Relaxed structures: Fm-3m Rb2O(111) on P63/mmc BaNiO3(10-10)

4 cells of Rb2O(111) on 3 of BaNiO3(10-10), with [10-1] along [0001]; the film is strained by +2.6% and +0.5% in the plane and −1.8% along its normal. The learned potential PET-MAD placed the film on the substrate, for up to three pairs of terminations. DFT then relaxed up to 6 Å on each side of the interface, with the rest of the substrate held and the rest of the film rigid, and the same atoms of each slab alone.

The interface (30 Ba, 30 Ni, 110 O and 40 Rb atoms), relaxed in r2SCAN+rVV10:
210
Lattice="4.7635 0 0 0 16.8467 0 0 0 56" pbc="T T F"
O 3.574 0.001 6.797
Ba 3.57 2.812 6.806
O 3.574 5.616 6.797
Ba 3.57 8.428 6.806
O 3.574 11.232 6.797
Ba 3.57 14.043 6.806
O 1.194 1.274 7.526
O 1.194 4.341 7.528
O 1.194 6.89 7.526
O 1.194 9.957 7.528
O 1.194 12.506 7.526
O 1.194 15.572 7.528
Ni 0.009 0.002 8.208
Ni 2.378 0.001 8.209
Ni 0.009 5.617 8.208
Ni 2.378 5.617 8.209
Ni 0.009 11.233 8.208
Ni 2.378 11.232 8.209
O 3.577 1.259 8.94
O 3.576 4.358 8.939
O 3.577 6.875 8.94
O 3.576 9.973 8.939
O 3.577 12.49 8.94
O 3.576 15.589 8.939
O 1.195 0.002 9.677
O 1.195 5.618 9.677
O 1.195 11.233 9.677
Ba 1.188 2.808 9.917
Ba 1.188 8.423 9.917
Ba 1.188 14.039 9.917
Ba 3.573 0 11.513
Ba 3.573 5.616 11.513
Ba 3.573 11.231 11.513
O 3.573 2.808 11.692
O 3.573 8.423 11.692
O 3.573 14.039 11.692
O 1.191 1.559 12.413
O 1.191 4.057 12.413
O 1.191 7.175 12.413
O 1.191 9.672 12.413
O 1.191 12.79 12.413
O 1.191 15.288 12.413
Ni 0 2.808 13.134
Ni 2.382 2.808 13.134
Ni 0 8.423 13.134
Ni 2.382 8.423 13.134
Ni 0 14.039 13.134
Ni 2.382 14.039 13.134
O 3.573 1.559 13.855
O 3.573 4.057 13.855
O 3.573 7.175 13.855
O 3.573 9.672 13.855
O 3.573 12.79 13.855
O 3.573 15.288 13.855
O 1.191 2.808 14.576
O 1.191 8.423 14.576
O 1.191 14.039 14.576
Ba 1.191 0 14.755
Ba 1.191 5.616 14.755
Ba 1.191 11.231 14.755
Ba 3.573 2.808 16.376
Ba 3.573 8.423 16.376
Ba 3.573 14.039 16.376
O 3.573 0 16.555
O 3.573 5.616 16.555
O 3.573 11.231 16.555
O 1.191 1.249 17.276
O 1.191 4.367 17.276
O 1.191 6.864 17.276
O 1.191 9.982 17.276
O 1.191 12.48 17.276
O 1.191 15.598 17.276
Ni 0 0 17.997
Ni 2.382 0 17.997
Ni 0 5.616 17.997
Ni 2.382 5.616 17.997
Ni 0 11.231 17.997
Ni 2.382 11.231 17.997
O 3.573 1.249 18.718
O 3.573 4.367 18.718
O 3.573 6.864 18.718
O 3.573 9.982 18.718
O 3.573 12.48 18.718
O 3.573 15.598 18.718
O 1.191 0 19.439
O 1.191 5.616 19.439
O 1.191 11.231 19.439
Ba 1.191 2.808 19.618
Ba 1.191 8.423 19.618
Ba 1.191 14.039 19.618
Ba 3.573 0 21.239
Ba 3.573 5.616 21.239
Ba 3.573 11.231 21.239
O 3.573 2.808 21.419
O 3.573 8.423 21.419
O 3.573 14.039 21.419
O 1.191 1.559 22.14
O 1.191 4.057 22.14
O 1.191 7.175 22.14
O 1.191 9.672 22.14
O 1.191 12.79 22.14
O 1.191 15.288 22.14
Ni 0 2.808 22.86
Ni 2.382 2.808 22.86
Ni 0 8.423 22.86
Ni 2.382 8.423 22.86
Ni 0 14.039 22.86
Ni 2.382 14.039 22.86
O 3.573 1.559 23.581
O 3.573 4.057 23.581
O 3.573 7.175 23.581
O 3.573 9.672 23.581
O 3.573 12.79 23.581
O 3.573 15.288 23.581
O 1.191 2.808 24.302
O 1.191 8.423 24.302
O 1.191 14.039 24.302
Ba 1.241 0.014 24.482
Ba 1.194 5.616 24.504
Ba 1.187 11.216 24.484
Ba 3.598 14.032 26.038
Ba 3.671 2.825 26.118
Ba 3.512 8.417 26.118
O 3.488 5.598 26.321
O 3.631 11.243 26.285
O 3.819 16.84 26.316
O 1.445 1.236 27.041
O 1.097 6.844 27.031
O 1.248 10.012 27.022
O 1.251 12.496 26.983
O 1.433 15.604 27.019
O 1.111 4.36 27.061
Ni 0.054 11.247 27.73
Ni 2.444 11.246 27.737
Ni 0.243 0.011 27.754
Ni 2.631 -0.001 27.758
Ni 2.297 5.618 27.763
Ni 4.678 5.609 27.77
O 3.819 1.274 28.424
O 3.484 6.888 28.435
O 3.631 10.005 28.426
O 3.492 4.376 28.496
O 3.632 12.526 28.453
O 3.816 15.59 28.481
Ba 1.161 14.013 29.053
O 1.102 5.617 29.203
O 1.256 11.264 29.156
O 1.444 16.833 29.192
Ba 1.534 2.82 29.407
Ba 0.97 8.403 29.373
Rb 4.001 0.339 30.973
Rb 3.316 5.948 30.962
Rb 3.978 10.998 31.055
O 4.688 8.221 31.625
O 2.161 2.705 31.929
Rb 2.315 14.291 32.227
Rb 4.585 3.531 32.95
O 2.213 11.755 33.006
O 4.672 15.526 32.994
Rb 2.14 9.023 33.082
Rb 2.041 0.344 33.703
Rb 4.639 12.765 33.879
Rb 4.57 7.338 35.433
Rb 2.198 3.176 35.651
Rb 2.212 11.399 35.7
Rb 4.537 15.633 35.691
O 2.182 0.218 36.585
O 4.564 4.43 36.585
O 2.182 8.642 36.585
O 4.564 12.853 36.585
Rb 4.564 1.623 37.534
Rb 2.182 5.834 37.534
Rb 4.564 10.046 37.534
Rb 2.182 14.258 37.534
Rb 2.182 0.219 39.435
Rb 4.564 4.43 39.435
Rb 2.182 8.642 39.435
Rb 4.564 12.854 39.435
O 4.564 1.622 40.386
O 2.182 5.834 40.386
O 4.564 10.046 40.386
O 2.182 14.257 40.386
Rb 2.182 3.026 41.335
Rb 4.564 7.238 41.335
Rb 2.182 11.45 41.335
Rb 4.564 15.661 41.335
Rb 4.564 1.623 43.236
Rb 2.182 5.834 43.236
Rb 4.564 10.046 43.236
Rb 2.182 14.258 43.236
O 2.182 3.026 44.187
O 4.564 7.238 44.187
O 2.182 11.45 44.187
O 4.564 15.661 44.187
Rb 2.183 0.2 45.133
Rb 4.565 4.411 45.133
Rb 2.183 8.623 45.133
Rb 4.565 12.835 45.133
Rb 2.189 2.984 47.068
Rb 4.571 7.196 47.068
Rb 2.189 11.408 47.068
Rb 4.571 15.619 47.068
O 2.183 0.181 47.993
O 4.565 4.393 47.993
O 2.183 8.604 47.993
O 4.565 12.816 47.993
Rb 4.568 1.547 49.134
Rb 2.186 5.759 49.134
Rb 4.568 9.971 49.134
Rb 2.186 14.182 49.134

The strained slab of Fm-3m Rb2O(111) alone (20 O and 40 Rb atoms), relaxed in r2SCAN+rVV10:
60
Lattice="4.7635 0 0 0 16.8467 0 0 0 30.72" pbc="T T F"
Rb 4.59 1.716 6.705
Rb 2.225 5.926 6.703
Rb 4.581 10.141 6.705
Rb 2.211 14.344 6.704
O 2.217 3.074 7.775
O 4.581 7.285 7.779
O 2.206 11.499 7.776
O 4.587 15.706 7.779
Rb 2.206 0.269 8.699
Rb 4.598 4.486 8.701
Rb 2.196 8.696 8.701
Rb 4.59 12.909 8.704
Rb 2.212 3.054 10.62
Rb 4.585 7.266 10.625
Rb 2.209 11.479 10.622
Rb 4.59 15.691 10.624
O 2.208 0.232 11.568
O 4.59 4.444 11.568
O 2.208 8.655 11.568
O 4.59 12.867 11.568
Rb 4.59 1.636 12.516
Rb 2.208 5.848 12.516
Rb 4.59 10.059 12.516
Rb 2.208 14.271 12.516
Rb 2.208 0.232 14.418
Rb 4.59 4.444 14.418
Rb 2.208 8.656 14.418
Rb 4.59 12.867 14.418
O 4.59 1.636 15.368
O 2.208 5.847 15.368
O 4.59 10.059 15.368
O 2.208 14.271 15.368
Rb 2.208 3.04 16.317
Rb 4.59 7.252 16.317
Rb 2.208 11.463 16.317
Rb 4.59 15.675 16.317
Rb 4.59 1.636 18.219
Rb 2.208 5.848 18.219
Rb 4.59 10.059 18.219
Rb 2.208 14.271 18.219
O 2.208 3.04 19.169
O 4.59 7.251 19.169
O 2.208 11.463 19.169
O 4.59 15.675 19.169
Rb 2.209 0.213 20.115
Rb 4.591 4.425 20.115
Rb 2.209 8.636 20.115
Rb 4.591 12.848 20.115
Rb 2.215 2.998 22.05
Rb 4.597 7.21 22.05
Rb 2.215 11.421 22.05
Rb 4.597 15.633 22.05
O 2.209 0.195 22.976
O 4.591 4.406 22.976
O 2.209 8.618 22.976
O 4.591 12.829 22.976
Rb 4.594 1.561 24.117
Rb 2.213 5.773 24.117
Rb 4.594 9.984 24.117
Rb 2.213 14.196 24.117
